Relaxed structures: Pnma PrScO3(100) on Fm-3m Rb2O(110)

2 cells of PrScO3(100) on 3 of Rb2O(110), with [010] along [1-1-2]; the film is strained by +3.5% and +2.2% in the plane and −2.5% along its normal. The learned potential PET-MAD placed the film on the substrate, for up to three pairs of terminations. DFT then relaxed up to 6 Å on each side of the interface, with the rest of the substrate held and the rest of the film rigid, and the same atoms of each slab alone.

The interface (108 O, 28 Pr, 48 Rb and 28 Sc atoms), relaxed in r2SCAN+rVV10:
212
Lattice="4.7417 6.7058 0 -9.4834 6.7058 0 0 0 51.2" pbc="T T F"
Rb 0.004 1.752 6.668
Rb -4.745 4.96 6.669
Rb -0.004 4.96 6.669
Rb -4.737 8.457 6.668
Rb 0.004 8.457 6.668
Rb -4.745 11.666 6.669
O -2.38 3.351 7.032
O 2.362 3.351 7.032
O -2.38 10.057 7.032
O -4.747 6.706 8.981
O -0.006 6.706 8.981
O 4.736 6.706 8.981
Rb -7.115 5.045 9.164
Rb -2.374 5.045 9.164
Rb 2.368 5.045 9.164
Rb -7.112 8.366 9.168
Rb -2.371 8.366 9.168
Rb 2.371 8.366 9.168
Rb 0 1.676 11.542
O -2.371 3.353 11.542
O 2.371 3.353 11.542
Rb -4.742 5.029 11.542
Rb 0 5.029 11.542
Rb -4.742 8.382 11.542
Rb 0 8.382 11.542
O -2.371 10.059 11.542
Rb -4.742 11.735 11.542
O 0 0 13.913
Rb -2.371 1.676 13.913
Rb -7.113 5.029 13.913
Rb -2.371 5.029 13.913
Rb 2.371 5.029 13.913
O -4.742 6.706 13.913
O 0 6.706 13.913
Rb -7.113 8.382 13.913
Rb -2.371 8.382 13.913
Rb 0 1.676 16.284
O -2.371 3.353 16.284
O 2.371 3.353 16.284
Rb -4.742 5.029 16.284
Rb 0 5.029 16.284
Rb -4.742 8.382 16.284
Rb 0 8.382 16.284
O -2.371 10.059 16.284
Rb -4.742 11.735 16.284
O 0 0 18.655
Rb -2.371 1.676 18.655
Rb -7.113 5.029 18.655
Rb -2.371 5.029 18.655
Rb 2.371 5.029 18.655
O -4.742 6.706 18.655
O 0 6.706 18.655
Rb -7.113 8.382 18.655
Rb -2.371 8.382 18.655
Rb 0.024 1.685 20.782
Rb -4.703 11.57 20.787
Rb -4.745 4.85 20.986
O -7.035 10.001 21.025
O -2.558 3.337 21.057
Rb -0.014 8.191 21.087
Rb -4.881 8.272 21.177
O -2.303 9.809 21.151
Rb 0.187 4.682 21.807
O -9.319 6.662 22.692
Rb -7.107 5.301 23.281
Rb -1.905 1.674 23.374
Rb -7.594 8.551 23.643
Rb -2.708 4.929 23.75
Rb 3.325 4.933 23.724
Rb -2.812 8.702 23.774
O -4.784 6.757 24.178
O -0.116 3.5 24.331
O -0.314 6.464 25.639
O -4.999 9.79 25.622
O -2.992 2.629 25.674
O -7.638 5.953 25.768
Pr -5.505 7.236 26.256
O -1.339 9.311 26.325
Pr -0.763 3.952 26.361
O 3.451 5.93 26.376
Sc -4.299 3.723 26.697
O -2.802 5.333 26.743
Sc -9.004 7.086 26.683
Sc -1.784 7.248 26.717
Sc -6.518 10.562 26.739
O -7.484 8.659 26.769
Pr 1.561 7.261 26.88
Pr -3.178 10.634 26.957
O -3.591 7.895 27.741
O -0.713 1.86 27.75
O 1.189 4.539 27.756
O -5.467 5.214 27.763
O -3.669 2.849 28.366
O -8.41 6.231 28.392
O -0.738 6.953 28.367
O -5.461 10.312 28.375
Pr 1.494 2.253 29.18
Pr -3.252 5.625 29.161
O 2.066 6.917 29.301
O -2.663 10.262 29.33
Sc -1.946 2.222 29.445
Sc -6.683 5.585 29.463
Sc 0.422 5.551 29.464
Sc -4.324 8.895 29.465
O -1.278 4.25 29.638
O -6.018 7.604 29.665
Pr -0.731 8.889 29.782
Pr -5.483 12.258 29.771
O -0.33 1.615 30.626
O 1.516 4.207 30.624
O -5.062 4.976 30.63
O -3.214 7.56 30.618
O -3.22 2.547 31.148
O -7.962 5.9 31.148
O -0.304 6.636 31.154
O -5.045 9.989 31.154
Pr -0.726 3.861 32.056
O 3.494 5.887 32.108
Pr -5.468 7.214 32.056
O -1.248 9.24 32.108
Sc -4.337 3.894 32.306
Sc -9.079 7.247 32.306
Sc -1.965 7.246 32.306
Sc -6.707 10.599 32.306
O -2.689 5.254 32.502
O -7.431 8.607 32.502
Pr 1.537 7.282 32.551
Pr -3.204 10.635 32.551
O -0.72 1.892 33.452
O 1.114 4.51 33.451
O -5.462 5.245 33.452
O -3.627 7.863 33.451
O -3.628 2.826 33.985
O -8.37 6.179 33.985
O -0.719 6.92 33.987
O -5.461 10.273 33.987
Pr 1.535 2.255 34.891
Pr -3.207 5.608 34.891
O 2.054 6.932 34.936
O -2.688 10.285 34.936
Sc -1.967 2.22 35.132
Sc -6.709 5.573 35.132
Sc 0.404 5.572 35.134
Sc -4.337 8.925 35.134
O -1.248 4.212 35.331
O -5.989 7.565 35.331
Pr -0.725 8.89 35.382
Pr -5.466 12.243 35.382
O -0.304 1.609 36.286
O 1.526 4.22 36.288
O -5.046 4.962 36.286
O -3.215 7.573 36.288
O -3.22 2.547 36.809
O -7.962 5.9 36.809
O -0.304 6.636 36.815
O -5.045 9.989 36.815
Pr -0.726 3.861 37.717
Pr -5.468 7.214 37.717
O 3.494 5.887 37.769
O -1.248 9.24 37.769
Sc -4.337 3.894 37.966
Sc -9.079 7.247 37.966
Sc -1.965 7.246 37.967
Sc -6.707 10.599 37.967
O -2.689 5.254 38.163
Pr 1.537 7.282 38.211
O -7.431 8.607 38.163
Pr -3.204 10.635 38.211
O -0.72 1.892 39.112
O 1.114 4.51 39.112
O -5.462 5.245 39.112
O -3.627 7.863 39.112
O -3.628 2.826 39.645
O -8.37 6.179 39.645
O -0.719 6.92 39.648
O -5.461 10.273 39.648
Pr 1.547 2.245 40.553
Pr -3.194 5.598 40.553
O 2.033 6.932 40.727
O -2.709 10.285 40.727
Sc -1.984 2.249 40.824
Sc -6.725 5.602 40.824
Sc 0.366 5.571 40.825
Sc -4.376 8.924 40.825
O -1.256 4.226 41.013
O -5.998 7.578 41.013
Pr -0.693 8.861 41.067
Pr -5.435 12.214 41.067
O -0.301 1.544 41.883
O 1.59 4.218 41.885
O -5.043 4.896 41.883
O -3.152 7.571 41.885
O -3.225 2.597 42.514
O -7.967 5.95 42.514
O -0.378 6.62 42.52
O -5.119 9.973 42.52
Pr -0.829 3.93 43.532
O 3.592 5.828 43.462
Pr -5.57 7.283 43.532
O -1.15 9.181 43.462
Sc 0.303 0.742 43.585
Sc 2.552 3.919 43.584
Sc -4.439 4.095 43.585
Sc -2.19 7.272 43.584
Pr 1.707 7.163 43.737
Pr -3.034 10.516 43.737
O -2.744 5.278 43.829
O -7.485 8.631 43.829
O -1.149 1.787 44.498
O 1.078 4.938 44.499
O -5.891 5.14 44.498
O -3.663 8.291 44.499

The strained slab of Pnma PrScO3(100) alone (84 O, 28 Pr and 28 Sc atoms), relaxed in r2SCAN+rVV10:
140
Lattice="4.7417 6.7058 0 -9.4834 6.7058 0 0 0 32" pbc="T T F"
O -2.791 2.634 6.681
O -7.532 5.986 6.682
O -0.264 6.207 6.684
O -5.006 9.56 6.683
O 3.528 5.875 7.329
O -1.213 9.228 7.33
Pr -0.921 3.992 7.482
Pr -5.663 7.345 7.483
Sc -4.242 3.69 7.562
Sc -8.983 7.042 7.561
Sc -1.743 7.223 7.564
Sc -6.485 10.576 7.564
O -2.804 5.323 7.688
Pr 1.632 7.218 7.681
O -7.546 8.676 7.688
Pr -3.111 10.57 7.681
O -0.69 1.838 8.658
O 1.188 4.49 8.658
O -5.431 5.191 8.658
O -3.554 7.844 8.657
O -3.645 2.869 9.266
O -8.387 6.224 9.267
O -0.773 6.932 9.271
O -5.513 10.286 9.269
Pr 1.477 2.293 10.06
Pr -3.264 5.646 10.061
O 2.074 6.904 10.136
O -2.667 10.257 10.136
Sc -1.958 2.188 10.326
Sc -6.699 5.541 10.326
Sc 0.437 5.569 10.325
Sc -4.305 8.922 10.326
O -1.259 4.231 10.375
O -6 7.584 10.375
Pr -0.733 8.887 10.607
Pr -5.475 12.241 10.607
O -0.339 1.639 11.524
O 1.494 4.221 11.52
O -5.081 4.992 11.524
O -3.248 7.574 11.52
O -3.217 2.542 12.011
O -7.959 5.895 12.011
O -0.301 6.631 12.017
O -5.042 9.984 12.017
Pr -0.723 3.856 12.919
Pr -5.464 7.209 12.919
O 3.497 5.882 12.971
O -1.244 9.235 12.971
Sc -4.334 3.889 13.168
Sc -9.076 7.242 13.168
Sc -1.962 7.241 13.169
Sc -6.704 10.594 13.169
O -2.685 5.249 13.365
Pr 1.541 7.277 13.413
O -7.427 8.602 13.365
Pr -3.201 10.63 13.413
O -0.717 1.887 14.315
O 1.118 4.505 14.314
O -5.459 5.24 14.315
O -3.624 7.857 14.314
O -3.625 2.821 14.848
O -8.366 6.174 14.848
O -0.716 6.915 14.85
O -5.458 10.268 14.85
Pr 1.538 2.25 15.754
Pr -3.204 5.603 15.754
O 2.057 6.927 15.799
O -2.685 10.28 15.799
Sc -1.964 2.215 15.995
Sc -6.705 5.568 15.995
Sc 0.408 5.566 15.997
Sc -4.334 8.919 15.997
O -1.244 4.207 16.194
O -5.986 7.56 16.194
Pr -0.721 8.885 16.245
Pr -5.463 12.238 16.245
O -0.301 1.604 17.148
O -5.043 4.957 17.148
O 1.53 4.215 17.15
O -3.212 7.568 17.15
O -3.217 2.542 17.671
O -7.959 5.895 17.671
O -0.301 6.631 17.677
O -5.042 9.984 17.677
Pr -0.723 3.856 18.579
O 3.497 5.882 18.631
Pr -5.464 7.209 18.579
O -1.244 9.235 18.631
Sc -4.334 3.889 18.829
Sc -9.076 7.242 18.829
Sc -1.962 7.241 18.829
Sc -6.704 10.594 18.829
O -2.685 5.249 19.026
O -7.427 8.602 19.026
Pr 1.541 7.277 19.074
Pr -3.201 10.63 19.074
O -0.717 1.887 19.975
O 1.118 4.505 19.974
O -5.459 5.24 19.975
O -3.624 7.857 19.974
O -3.625 2.821 20.508
O -8.366 6.174 20.508
O -0.716 6.915 20.511
O -5.458 10.268 20.511
Pr 1.551 2.24 21.416
Pr -3.191 5.593 21.416
O 2.036 6.927 21.589
O -2.705 10.28 21.589
Sc -1.98 2.244 21.686
Sc -6.722 5.597 21.686
Sc 0.369 5.566 21.688
Sc -4.373 8.919 21.688
O -1.253 4.22 21.876
O -5.995 7.573 21.876
Pr -0.69 8.856 21.93
Pr -5.431 12.209 21.93
O -0.298 1.539 22.746
O 1.593 4.213 22.747
O -5.04 4.891 22.746
O -3.148 7.566 22.747
O -3.222 2.592 23.377
O -7.964 5.945 23.377
O -0.374 6.615 23.383
O -5.116 9.968 23.383
O 3.595 5.823 24.325
O -1.146 9.176 24.325
Sc 0.306 0.737 24.448
Pr -0.825 3.925 24.394
Sc 2.555 3.914 24.447
Sc -4.435 4.09 24.448
Pr -5.567 7.278 24.394
Sc -2.187 7.267 24.447
Pr 1.711 7.158 24.6
Pr -3.031 10.511 24.6
O -2.74 5.273 24.692
O -7.482 8.626 24.692
O -1.146 1.782 25.361
O 1.082 4.933 25.362
O -5.888 5.135 25.361
O -3.66 8.286 25.362
